Relaxed point defects in ZrNiSi2 (Cmcm)

Each is one defect in a periodic cell, named by the atoms that it adds and removes. Nearby atoms may have rearranged, and its site needn't be the most stable one. Unless it was free, the lattice is the bulk crystal's, which may come from another functional.

One Zr vacancy (Ni18Si36Zr17), relaxed in PBEsol:
71
Lattice="-5.5088 -8.187 0 0 -16.374 0 0 0 11.4529" pbc="T T T"
Si -3.679 -20.557 0.954
Si -1.807 -17.029 0.954
Zr -3.651 -14.809 0.954
Si -1.83 -12.37 0.954
Ni -3.655 -11.008 0.954
Ni 0 -11.035 0.954
Si 0 -8.863 0.954
Si -3.702 -8.842 0.954
Zr -1.858 -6.622 0.954
Si 0 -4.122 0.954
Ni -1.854 -2.821 0.954
Si -1.708 -15.705 2.814
Si -3.801 -7.518 2.814
Ni -3.647 -21.738 2.898
Zr -3.683 -17.991 2.862
Ni -1.862 -13.551 2.898
Si 0 -12.283 2.869
Si -3.679 -12.243 2.863
Zr -1.826 -9.803 2.862
Si 0 -7.557 2.853
Ni 0 -5.384 2.862
Si -1.83 -4.056 2.863
Zr 0 -1.636 2.869
Si -1.854 -17.003 4.741
Si -3.655 -8.816 4.741
Si -3.671 -20.49 4.786
Zr -3.668 -14.815 4.76
Zr 0 -14.774 4.798
Si -1.838 -12.303 4.786
Ni -3.675 -10.988 4.781
Ni 0 -11.001 4.775
Si 0 -8.836 4.773
Zr -1.841 -6.628 4.76
Si 0 -4.127 4.769
Ni -1.833 -2.801 4.781
Ni -3.661 -21.762 6.681
Zr -3.669 -17.95 6.681
Si -1.846 -15.746 6.681
Ni -1.847 -13.575 6.681
Si -3.673 -12.247 6.681
Si 0 -12.249 6.681
Zr -1.839 -9.763 6.681
Si -3.663 -7.559 6.681
Si 0 -7.541 6.681
Ni 0 -5.377 6.681
Si -1.835 -4.06 6.681
Zr 0 -1.554 6.681
Si -3.671 -20.49 8.575
Si -1.854 -17.003 8.621
Zr -3.668 -14.815 8.602
Zr 0 -14.774 8.563
Si -1.838 -12.303 8.575
Ni -3.675 -10.988 8.58
Ni 0 -11.001 8.587
Si -3.655 -8.816 8.621
Si 0 -8.836 8.589
Zr -1.841 -6.628 8.602
Si 0 -4.127 8.593
Ni -1.833 -2.801 8.58
Ni -3.647 -21.738 10.463
Zr -3.683 -17.991 10.5
Si -1.708 -15.705 10.548
Ni -1.862 -13.551 10.463
Si 0 -12.283 10.492
Si -3.679 -12.243 10.499
Zr -1.826 -9.803 10.5
Si 0 -7.557 10.509
Si -3.801 -7.518 10.548
Ni 0 -5.384 10.5
Si -1.83 -4.056 10.499
Zr 0 -1.636 10.493

One Ni vacancy (Ni17Si36Zr18), relaxed in PBEsol:
71
Lattice="-5.5088 -8.187 0 0 -16.374 0 0 0 11.4529" pbc="T T T"
Si -3.748 -20.39 0.954
Si -1.828 -17.006 0.954
Zr -3.667 -14.789 0.954
Zr 0 -14.765 0.954
Si -1.761 -12.203 0.954
Ni -3.668 -10.996 0.954
Si 0 -9.078 0.954
Si -3.681 -8.819 0.954
Zr -1.842 -6.602 0.954
Si 0 -4.132 0.954
Ni -1.841 -2.809 0.954
Ni -3.696 -21.705 2.838
Ni -1.813 -13.518 2.838
Si 0 -12.15 2.792
Si 0 -7.592 2.796
Zr -3.666 -17.98 2.851
Si -1.826 -15.7 2.856
Si -3.692 -12.257 2.863
Zr -1.843 -9.793 2.851
Si -3.682 -7.513 2.856
Ni 0 -5.413 2.855
Si -1.817 -4.07 2.863
Zr 0 -1.564 2.859
Si -3.667 -20.499 4.78
Si -1.84 -17.008 4.758
Zr -3.678 -14.789 4.758
Zr 0 -14.772 4.772
Si -1.842 -12.312 4.78
Ni -3.684 -10.995 4.772
Ni 0 -10.994 4.761
Si -3.669 -8.821 4.758
Si 0 -8.821 4.757
Zr -1.831 -6.602 4.758
Si 0 -4.14 4.76
Ni -1.825 -2.808 4.772
Ni -3.667 -21.754 6.681
Zr -3.671 -17.953 6.681
Si -1.841 -15.731 6.681
Ni -1.842 -13.567 6.681
Si -3.674 -12.244 6.681
Si 0 -12.245 6.681
Zr -1.837 -9.766 6.681
Si -3.668 -7.544 6.681
Si 0 -7.549 6.681
Ni 0 -5.38 6.681
Si -1.835 -4.057 6.681
Zr 0 -1.557 6.681
Si -3.667 -20.499 8.581
Si -1.84 -17.008 8.604
Zr -3.678 -14.789 8.604
Zr 0 -14.772 8.59
Si -1.842 -12.312 8.581
Ni -3.684 -10.995 8.59
Ni 0 -10.994 8.601
Si -3.669 -8.821 8.604
Si 0 -8.821 8.604
Zr -1.831 -6.602 8.604
Si 0 -4.14 8.601
Ni -1.825 -2.808 8.59
Ni -3.696 -21.705 10.524
Zr -3.666 -17.98 10.511
Si -1.826 -15.7 10.506
Ni -1.813 -13.518 10.524
Si -3.692 -12.257 10.499
Zr -1.843 -9.793 10.511
Si -3.682 -7.513 10.506
Ni 0 -5.413 10.506
Si -1.817 -4.07 10.499
Zr 0 -1.564 10.503
Si 0 -12.15 10.57
Si 0 -7.592 10.565

One Si vacancy (Ni18Si35Zr18), relaxed in PBEsol:
71
Lattice="-5.5088 -8.187 0 0 -16.374 0 0 0 11.4529" pbc="T T T"
Si -3.712 -20.417 0.954
Si -1.865 -17.014 0.954
Zr 0 -14.782 0.954
Zr -3.608 -14.708 0.954
Si -1.797 -12.23 0.954
Ni -3.709 -11.02 0.954
Ni 0 -10.806 0.954
Si -3.643 -8.827 0.954
Zr -1.901 -6.521 0.954
Si 0 -4.196 0.954
Ni -1.8 -2.833 0.954
Si 0 -7.794 2.45
Si 0 -12.145 2.844
Zr 0 -1.555 2.849
Ni -3.71 -21.7 2.86
Zr -3.643 -17.994 2.872
Si -1.825 -15.704 2.866
Ni -1.799 -13.513 2.86
Si -3.707 -12.287 2.862
Zr -1.866 -9.807 2.872
Si -3.684 -7.517 2.866
Ni 0 -5.514 2.851
Si -1.802 -4.1 2.862
Zr -3.688 -14.795 4.739
Si 0 -8.755 4.66
Zr -1.821 -6.608 4.739
Si 0 -4.188 4.749
Si -3.681 -20.476 4.78
Si -1.837 -17.023 4.768
Zr 0 -14.788 4.79
Si -1.828 -12.289 4.78
Ni -3.701 -11.013 4.766
Ni 0 -10.944 4.788
Si -3.672 -8.836 4.768
Ni -1.808 -2.826 4.766
Ni -3.666 -21.741 6.681
Zr -3.683 -17.961 6.681
Si -1.862 -15.724 6.681
Ni -1.843 -13.553 6.681
Si -3.691 -12.257 6.681
Si 0 -12.234 6.681
Zr -1.826 -9.774 6.681
Si 0 -7.592 6.681
Si -3.646 -7.537 6.681
Ni 0 -5.415 6.681
Si -1.818 -4.07 6.681
Zr 0 -1.569 6.681
Si -3.681 -20.476 8.582
Si -1.837 -17.023 8.594
Zr -3.688 -14.795 8.622
Zr 0 -14.788 8.571
Si -1.828 -12.289 8.582
Ni -3.701 -11.013 8.595
Ni 0 -10.944 8.574
Si -3.672 -8.836 8.594
Zr -1.821 -6.608 8.622
Si 0 -4.188 8.613
Ni -1.808 -2.826 8.595
Si 0 -8.755 8.701
Ni -3.71 -21.7 10.501
Zr -3.643 -17.994 10.489
Si -1.825 -15.704 10.495
Ni -1.799 -13.513 10.501
Si -3.707 -12.287 10.5
Si 0 -12.145 10.518
Zr -1.866 -9.807 10.489
Si -3.684 -7.517 10.495
Ni 0 -5.514 10.51
Si -1.802 -4.1 10.5
Zr 0 -1.555 10.512
Si 0 -7.794 10.912
